Relaxed crystal structures

ZrCuGeSb (P4/nmm), relaxed in PBE:
{"group": "P4/nmm", "origin": 2, "cell": {"a": 3.912, "c": 9.925}, "sites": [["Zr", "2c", 0.25, 0.25, 0.2829], ["Cu", "2a", 0.75, 0.25, 0], ["Ge", "2b", 0.75, 0.25, 0.5], ["Sb", "2c", 0.25, 0.25, 0.8175]]}

ZrCuSnSb (P4/nmm), relaxed in PBE:
{"group": "P4/nmm", "origin": 2, "cell": {"a": 4.108, "c": 9.781}, "sites": [["Zr", "2c", 0.25, 0.25, 0.2615], ["Cu", "2a", 0.75, 0.25, 0], ["Sn", "2b", 0.75, 0.25, 0.5], ["Sb", "2c", 0.25, 0.25, 0.8251]]}

SrCuBiTe (P4/nmm), relaxed in PBE:
{"group": "P4/nmm", "origin": 2, "cell": {"a": 4.523, "c": 11.033}, "sites": [["Sr", "2c", 0.25, 0.25, 0.2528], ["Cu", "2a", 0.75, 0.25, 0], ["Bi", "2b", 0.75, 0.25, 0.5], ["Te", "2c", 0.25, 0.25, 0.8627]]}

NbCuGe2 (P4/nmm), relaxed in r2SCAN:
{"group": "P4/nmm", "origin": 2, "cell": {"a": 3.676, "c": 8.968}, "sites": [["Nb", "2c", 0.25, 0.25, 0.2722], ["Cu", "2a", 0.75, 0.25, 0], ["Ge", "2b", 0.75, 0.25, 0.5], ["Ge", "2c", 0.25, 0.25, 0.8176]]}
